Relaxed surfaces of Rh2Pt (Pnma)

Miller indices refer to the conventional cell with roughly a = 5.5 Å, b = 3.9 Å, c = 8.2 Å. A slab's termination, or an adsorbate's site, needn't be the most stable one. Unless it was free, the lattice is the bulk crystal's, which may come from another functional.

A (210) slab (20 Pt and 40 Rh atoms), relaxed in r2SCAN:
60
Lattice="8.1613 0 0 0 9.4217 0 0 0 23.2375" pbc="T T F"
Rh 2.075 1.173 7.238
Rh 4.747 1.184 7.231
Pt 7.465 1.177 7.183
Rh 0.674 3.546 7.232
Pt 3.392 3.528 7.181
Rh 6.132 3.528 7.238
Rh 2.006 5.884 7.238
Pt 4.777 5.888 7.183
Rh 7.495 5.895 7.231
Pt 0.689 8.239 7.181
Rh 6.11 8.239 7.238
Rh 3.407 8.256 7.232
Pt 0.691 1.959 9.433
Rh 3.405 1.966 9.404
Rh 6.106 1.966 9.405
Rh 2.063 4.315 9.407
Rh 4.75 4.313 9.423
Pt 7.468 4.324 9.418
Rh 0.676 6.677 9.404
Pt 3.39 6.67 9.433
Rh 6.135 6.677 9.405
Rh 2.018 9.026 9.407
Pt 4.774 9.035 9.418
Rh 7.492 9.024 9.423
Rh 0.68 0.394 11.606
Pt 3.379 0.39 11.63
Rh 6.14 0.393 11.615
Rh 2.021 2.746 11.623
Pt 4.782 2.749 11.607
Rh 7.481 2.746 11.632
Pt 0.701 5.101 11.63
Rh 3.401 5.105 11.606
Rh 6.102 5.104 11.615
Rh 2.059 7.457 11.623
Rh 4.761 7.457 11.632
Pt 7.46 7.46 11.607
Rh 2.055 1.173 13.833
Rh 4.757 1.173 13.834
Pt 7.47 1.18 13.804
Rh 0.67 3.537 13.815
Pt 3.387 3.526 13.819
Rh 6.144 3.535 13.83
Rh 2.026 5.884 13.833
Pt 4.771 5.891 13.804
Rh 7.485 5.884 13.834
Pt 0.694 8.237 13.819
Rh 3.411 8.248 13.815
Rh 6.098 8.246 13.83
Rh 3.414 1.956 16.007
Rh 6.087 1.966 16
Rh 2.052 4.322 16
Rh 4.754 4.305 16.005
Rh 0.667 6.666 16.007
Rh 6.155 6.677 16
Rh 2.029 9.033 16
Rh 7.487 9.015 16.005
Pt 0.697 1.962 16.055
Pt 7.472 4.322 16.056
Pt 3.384 6.673 16.055
Pt 4.769 9.033 16.056

A (013) slab (20 Pt and 40 Rh atoms), relaxed in r2SCAN:
60
Lattice="5.4418 0 0 0 14.1318 0 0 0 23.2608" pbc="T T F"
Rh 3.413 1.172 7.236
Pt 2.031 3.526 7.173
Rh 4.767 3.526 7.245
Rh 0.677 5.888 7.239
Pt 3.396 5.903 7.197
Rh 4.75 8.238 7.236
Pt 0.69 10.592 7.173
Rh 3.396 10.592 7.245
Rh 2.043 12.954 7.239
Pt 4.767 12.969 7.197
Rh 0.666 1.19 7.261
Rh 2.055 8.255 7.261
Pt 2.033 0.383 9.426
Rh 4.768 0.391 9.427
Rh 0.674 2.749 9.413
Pt 3.41 2.762 9.448
Rh 2.043 5.115 9.44
Rh 4.766 5.093 9.397
Pt 0.688 7.449 9.426
Rh 3.394 7.457 9.427
Rh 2.047 9.815 9.413
Pt 4.753 9.828 9.448
Rh 0.678 12.181 9.44
Rh 3.396 12.159 9.397
Rh 4.77 1.946 11.619
Rh 2.049 1.98 11.641
Pt 0.693 4.31 11.616
Rh 3.394 4.326 11.628
Rh 2.048 6.667 11.633
Pt 4.749 6.682 11.645
Rh 0.672 9.046 11.641
Rh 3.392 9.012 11.619
Pt 2.028 11.376 11.616
Rh 4.769 11.392 11.628
Rh 0.673 13.732 11.633
Pt 3.414 13.748 11.645
Pt 0.689 1.165 13.813
Rh 3.395 1.177 13.848
Rh 2.047 3.535 13.834
Pt 4.754 3.543 13.835
Rh 3.399 5.877 13.821
Pt 2.032 8.23 13.813
Rh 4.768 8.243 13.848
Rh 0.673 10.601 13.834
Pt 3.408 10.609 13.835
Rh 4.764 12.943 13.821
Rh 0.676 5.899 13.864
Rh 2.045 12.965 13.864
Rh 2.046 0.4 16.016
Rh 3.386 2.737 16
Rh 0.692 2.754 16.025
Rh 4.764 5.104 16.021
Rh 0.675 7.466 16.016
Rh 2.029 9.82 16.025
Rh 4.776 9.803 16
Rh 3.398 12.17 16.021
Pt 4.752 0.4 16.088
Pt 2.046 5.089 16.064
Pt 3.411 7.466 16.088
Pt 0.675 12.155 16.064

A (012) slab (32 Pt and 64 Rh atoms), relaxed in r2SCAN:
96
Lattice="5.4418 0 0 0 22.4288 0 0 0 25.5659" pbc="T T F"
Rh 4.747 18.488 7.338
Rh 2.051 18.513 7.36
Pt 3.395 16.259 7.702
Rh 0.675 4.993 7.776
Pt 3.396 5.025 7.773
Rh 0.675 16.278 7.754
Pt 2.026 2.735 8.108
Pt 2.028 13.974 8.13
Rh 4.774 2.763 8.176
Rh 4.768 14.002 8.208
Rh 0.665 0.514 8.633
Rh 3.408 0.492 8.611
Rh 3.408 11.686 8.649
Rh 0.664 11.724 8.673
Pt 4.759 20.646 8.904
Rh 2.042 20.624 8.958
Rh 2.044 9.401 9.122
Pt 4.761 9.419 9.084
Pt 0.691 7.107 9.398
Rh 3.397 7.115 9.476
Pt 0.687 18.318 9.577
Rh 3.396 18.309 9.562
Rh 2.036 4.828 10.018
Rh 4.775 4.802 9.991
Rh 4.766 15.966 10.036
Rh 2.041 15.993 10.065
Rh 0.674 2.451 10.464
Pt 3.411 2.478 10.486
Rh 0.674 13.683 10.484
Pt 3.409 13.693 10.506
Pt 2.034 0.129 10.898
Rh 4.767 0.131 10.896
Rh 4.768 11.374 10.95
Pt 2.033 11.361 10.953
Rh 3.397 20.273 11.326
Rh 3.395 9.044 11.399
Rh 0.682 9.067 11.412
Rh 0.676 20.309 11.376
Rh 2.05 6.764 11.847
Pt 4.753 6.778 11.851
Rh 2.054 17.971 11.866
Pt 4.749 17.996 11.873
Pt 0.695 4.443 12.279
Rh 3.394 4.458 12.289
Pt 0.694 15.657 12.347
Rh 3.393 15.668 12.35
Rh 4.771 2.132 12.767
Rh 2.05 2.171 12.779
Rh 4.771 13.332 12.787
Rh 2.05 13.37 12.799
Rh 0.673 22.263 13.216
Pt 3.415 22.275 13.219
Rh 0.673 11.045 13.277
Pt 3.416 11.06 13.287
Pt 2.032 8.725 13.715
Rh 4.771 8.739 13.719
Pt 2.029 19.936 13.693
Rh 4.775 19.961 13.7
Rh 3.403 6.436 14.154
Rh 0.674 6.458 14.167
Rh 3.397 17.623 14.19
Rh 0.676 17.658 14.24
Rh 2.047 4.129 14.616
Pt 4.754 4.142 14.613
Rh 2.046 15.372 14.67
Pt 4.754 15.373 14.668
Pt 0.688 1.81 15.06
Rh 3.395 1.82 15.082
Pt 0.69 13.025 15.08
Rh 3.395 13.052 15.102
Rh 4.757 10.675 15.548
Rh 4.762 21.939 15.501
Rh 2.045 21.966 15.53
Rh 2.054 10.701 15.575
Rh 0.675 19.622 16.003
Pt 3.408 19.613 15.989
Rh 0.676 8.388 16.089
Pt 3.412 8.395 16.168
Rh 4.765 6.102 16.444
Pt 2.04 6.084 16.482
Rh 4.763 17.307 16.607
Pt 2.038 17.286 16.661
Rh 0.687 3.817 16.917
Rh 3.385 3.779 16.893
Rh 3.386 14.989 16.932
Rh 0.687 15.011 16.955
Rh 2.047 1.501 17.358
Pt 4.749 1.529 17.436
Rh 2.053 12.74 17.39
Pt 4.747 12.768 17.457
Pt 0.676 10.478 17.793
Rh 3.396 10.51 17.79
Rh 3.396 21.653 17.812
Pt 0.674 21.672 17.864
Rh 2.026 19.444 18.228
Rh 4.772 19.419 18.206

A (001) slab (16 Pt and 32 Rh atoms), relaxed in r2SCAN:
48
Lattice="5.4418 0 0 0 7.6913 0 0 0 30.708" pbc="T T F"
Rh 0.662 2.884 7.406
Rh 3.417 2.884 7.377
Pt 2.03 0.937 8.54
Pt 2.03 4.831 8.54
Rh 4.771 0.996 8.595
Rh 4.771 4.773 8.595
Rh 0.667 6.73 9.825
Pt 3.408 6.73 9.839
Rh 0.673 2.884 9.982
Pt 3.406 2.884 10.014
Rh 4.764 0.939 11.268
Rh 2.046 0.961 11.302
Rh 2.046 4.808 11.302
Rh 4.764 4.83 11.268
Pt 0.687 2.884 12.64
Pt 0.691 6.73 12.592
Rh 3.399 6.73 12.617
Rh 3.395 2.884 12.664
Rh 2.048 0.961 13.986
Pt 4.754 0.965 14.016
Rh 2.048 4.807 13.986
Pt 4.754 4.803 14.016
Rh 0.675 6.73 15.346
Rh 3.396 6.73 15.3
Rh 0.676 2.884 15.408
Rh 3.396 2.884 15.362
Pt 2.033 0.957 16.692
Rh 4.769 0.961 16.722
Pt 2.033 4.811 16.692
Rh 4.769 4.807 16.722
Rh 0.674 6.73 18.044
Rh 0.678 2.884 18.091
Pt 3.412 2.884 18.116
Pt 3.408 6.73 18.068
Rh 2.043 0.984 19.44
Rh 4.767 0.962 19.406
Rh 2.043 4.784 19.44
Rh 4.767 4.807 19.406
Pt 0.685 6.73 20.694
Rh 3.394 6.73 20.726
Pt 0.687 2.884 20.87
Rh 3.388 2.884 20.883
Rh 2.05 0.927 22.113
Rh 2.05 4.841 22.113
Pt 4.75 0.986 22.168
Pt 4.75 4.783 22.168
Rh 0.696 6.73 23.331
Rh 3.383 6.73 23.302
